Relaxed surfaces of AgInC2O6 (R-3)

Miller indices refer to the conventional cell with roughly a = 5.0 Å, c = 16.1 Å. A slab's termination, or an adsorbate's site, needn't be the most stable one. Unless it was free, the lattice is the bulk crystal's, which may come from another functional.

A (0001) slab (6 Ag, 12 C, 6 In and 36 O atoms), relaxed in r2SCAN+rVV10:
60
Lattice="4.9149 0 0 0 8.5129 0 0 0 30.9512" pbc="T T F"
Ag 0.045 0.016 7.685
O 4.075 1.859 8.576
O 2.098 8.267 8.565
O 1.21 2.742 8.686
C 4.859 2.895 8.72
O 3.798 6.863 8.69
C 2.523 7.045 8.721
O 4.304 4.026 8.835
O 1.741 6.065 8.823
In 2.431 1.491 9.891
In 0.032 5.627 10.022
C 4.875 0.019 11.084
O 3.592 0.094 11.075
O 0.665 1.095 11.056
O 3.026 3.074 11.218
C 2.491 4.243 11.237
O 0.539 7.389 11.16
O 1.211 4.354 11.27
O 3.228 5.292 11.287
Ag 0.013 2.813 12.728
Ag 2.45 7.117 12.7
O 1.728 0.358 14.238
O 3.739 1.31 14.237
O 1.908 2.575 14.245
C 2.459 1.416 14.259
O 4.196 4.614 14.262
O 1.282 5.59 14.261
C 0 5.678 14.277
O 4.352 6.835 14.256
In 0 0 15.476
In 2.457 4.256 15.476
O 0.563 1.678 16.696
C 0 2.835 16.674
O 3.633 2.923 16.69
O 0.719 3.899 16.689
O 3.006 5.937 16.706
C 2.456 7.097 16.692
O 1.176 7.203 16.714
O 3.187 8.155 16.713
Ag 4.902 5.699 18.223
Ag 2.465 1.396 18.251
O 1.686 3.221 19.664
O 3.704 4.158 19.681
C 2.424 4.269 19.714
O 1.889 5.439 19.733
O 4.376 1.124 19.791
O 4.25 7.418 19.895
O 1.323 8.418 19.876
C 0.04 8.494 19.867
In 4.883 2.886 20.929
In 2.484 7.022 21.061
O 3.174 2.447 22.128
O 0.611 4.487 22.116
C 2.392 1.468 22.23
C 0.056 5.618 22.231
O 1.116 1.65 22.261
O 3.705 5.77 22.265
O 2.817 0.246 22.387
O 0.84 6.654 22.376
Ag 4.87 8.497 23.266

A (0001) slab (3 Ag, 6 C, 3 In and 18 O atoms), relaxed in r2SCAN+rVV10 with the first 10 atoms held:
30
Lattice="4.9149 0 0 -2.4575 4.2564 0 0 0 29.418" pbc="T T F"
O -0.725 1.777 12.717
O 1.281 2.741 12.717
C 0 2.838 12.736
O -0.557 3.996 12.717
In 2.457 1.419 13.942
C 0 0 15.149
O 3.634 0.097 15.168
O 0.725 1.061 15.168
O 3.014 3.098 15.168
Ag 0 2.838 16.701
C 0 0 7.482
O 1.28 0.055 7.484
O 4.227 1.081 7.484
O 1.865 3.12 7.484
In 0 2.838 8.387
O 2.888 0.21 9.894
C 2.457 1.419 9.859
O 1.195 1.651 9.894
O 3.289 2.396 9.894
Ag 0 0 11.022
O 1.772 0.332 18.334
C 2.457 1.419 18.344
O 3.741 1.369 18.334
O 1.859 2.555 18.334
In 0 0 19.48
O 0.511 1.659 20.789
C 0 2.838 20.757
O -1.277 2.984 20.789
O 0.765 3.87 20.789
Ag 2.457 1.419 22.161

A (10-17) slab (10 Ag, 20 C, 10 In and 60 O atoms), relaxed in r2SCAN+rVV10:
100
Lattice="9.8298 0 0 -2.4575 11.3612 0 0 0 24.7348" pbc="T T F"
O 0.824 8.216 7.38
O 5.712 8.375 7.365
O -1.237 8.991 7.573
Ag 7.453 10.952 7.671
C 0.052 9.131 7.81
O 3.643 9.085 7.841
C 4.905 9.231 7.873
O 4.37 4.571 8.104
O -0.518 4.555 8.211
In 7.329 7.475 8.432
O 0.483 10.181 8.386
O 5.387 10.333 8.382
C 4.919 5.586 8.539
O 6.238 5.696 8.521
In 2.45 7.477 8.501
C -0.006 5.591 8.647
O 1.306 5.716 8.717
O -0.704 6.609 9.116
O 4.272 6.596 9.083
Ag 2.488 3.721 9.226
Ag 7.378 3.708 9.216
O 0.854 0.967 9.281
O 5.636 0.808 9.369
O 8.608 1.634 9.771
O 3.646 1.681 9.807
C 4.935 1.742 9.871
C 0.047 1.794 9.875
O 6.777 8.431 10.235
In 0.07 11.266 10.2
In 4.885 11.287 10.245
O 1.92 8.368 10.337
O 5.488 2.776 10.413
O 0.549 2.789 10.495
O -1.179 9.547 10.653
C 7.37 9.494 10.672
C 2.481 9.444 10.772
O 3.761 9.52 10.809
O 6.677 10.461 11.141
O 1.757 10.403 11.212
Ag -0.077 7.392 11.327
Ag 4.852 7.373 11.35
O 8.099 4.521 11.5
O 3.174 4.569 11.504
O 6.092 5.368 11.949
O 1.171 5.384 12.029
C 7.373 5.433 12.03
O 1.904 0.774 12.082
O 6.82 0.794 12.141
C 2.453 5.462 12.079
In 4.912 3.613 12.322
In 0.003 3.631 12.413
O 7.924 6.449 12.594
C 2.462 1.782 12.656
C 7.372 1.81 12.704
O 3.744 1.859 12.705
O 3.01 6.469 12.653
O 8.653 1.875 12.785
O 1.741 2.674 13.231
O 6.646 2.723 13.235
Ag -2.394 11.231 13.384
Ag 2.535 11.212 13.408
O 0.701 8.201 13.523
O 5.61 8.144 13.594
O -1.304 9.085 13.926
C -0.024 9.16 13.962
O 3.636 9.057 14.082
C 4.917 9.11 14.063
O 4.365 4.455 14.24
O -0.573 4.467 14.321
O 0.537 10.237 14.398
In 2.387 7.338 14.535
In 7.402 7.318 14.489
O 5.51 10.173 14.5
C 4.868 5.449 14.86
C -0.02 5.501 14.864
O 1.269 5.562 14.928
O 6.137 5.609 14.964
O -0.721 6.435 15.366
Ag 2.427 3.522 15.509
Ag 7.367 3.536 15.519
O 4.06 6.277 15.454
O 5.619 0.634 15.619
O 0.643 0.648 15.652
O 3.609 1.527 16.017
C 4.921 1.652 16.088
O 8.507 1.547 16.214
C -0.004 1.657 16.196
In 0.007 11.127 16.233
O 1.974 8.423 16.349
In 4.958 11.129 16.303
O 6.901 8.272 16.352
O 5.433 2.688 16.524
O 0.545 2.672 16.631
C 7.383 9.373 16.862
O -1.186 9.52 16.894
C 2.406 9.474 16.925
Ag 4.835 7.653 17.064
O 3.694 9.613 17.162
O 6.576 10.23 17.369
O 1.633 10.389 17.355

A (10-14) slab (4 Ag, 8 C, 4 In and 24 O atoms), relaxed in r2SCAN+rVV10:
40
Lattice="4.9149 0 0 0 7.915 0 0 0 25.1361" pbc="T T F"
O 4.445 7.724 7.391
O 0.801 3.778 7.455
C 0.033 0.779 7.967
O 1.347 0.929 7.988
O 3.686 4.451 8.107
Ag 2.455 6.684 8.068
C 0.061 4.504 8.204
In 2.445 2.706 8.294
O 4.257 1.681 8.636
O 0.603 5.333 9.034
O 1.889 3.022 10.304
O 3.182 6.866 10.459
Ag 4.847 1.751 11.026
C 2.457 3.91 11.05
O 3.739 3.965 11.087
In 0.007 5.764 11.061
O 1.174 7.561 11.113
C 2.456 7.612 11.211
O 1.742 4.687 11.77
O 3.003 0.537 12.014
O 4.369 6.137 13.122
O 0.715 1.987 13.366
C 0.001 6.977 13.925
O 3.634 2.709 14.049
O 1.283 7.028 14.023
In 2.45 0.91 14.075
C 0 2.764 14.086
Ag 2.526 4.923 14.11
O 4.19 7.723 14.677
O 0.569 3.652 14.832
O 1.854 1.341 16.102
O 3.115 4.993 16.5
In 0.013 3.968 16.842
C 2.396 2.17 16.933
O 3.686 2.223 17.029
O 1.111 5.745 17.148
Ag 0.003 7.904 17.068
C 2.425 5.895 17.169
O 1.656 2.896 17.682
O 2.928 6.864 17.746

A (01-12) slab (3 Ag, 6 C, 3 In and 18 O atoms), relaxed in r2SCAN+rVV10:
30
Lattice="4.9149 0 0 0 6.204 0 0 0 27.6744" pbc="T T F"
O 1.103 5.607 8.514
O 4.015 0.368 8.896
C 4.793 5.536 8.851
O 4.242 4.417 9.22
Ag 4.898 2.289 9.911
In 2.515 5.433 10.078
O 1.857 3.594 10.973
O 0.905 0.268 11.125
O 3.735 6.004 11.79
C 2.449 3.089 12.008
C 0.09 5.927 11.958
O 3.731 3.06 12.059
O 1.748 2.583 12.954
O 0.565 5.354 13.008
Ag 2.457 0.364 13.837
In 0 3.466 13.837
O 4.35 1.577 14.666
O 3.167 4.348 14.721
O 1.184 3.872 15.616
C 4.825 1.004 15.716
C 2.466 3.842 15.666
O 1.18 0.927 15.885
O 4.01 0.459 16.549
O 3.058 3.337 16.701
In 2.4 1.498 17.596
Ag 0.017 4.642 17.763
O 0.673 2.514 18.454
O 0.9 0.36 18.778
C 0.122 1.396 18.824
O 3.812 1.324 19.16
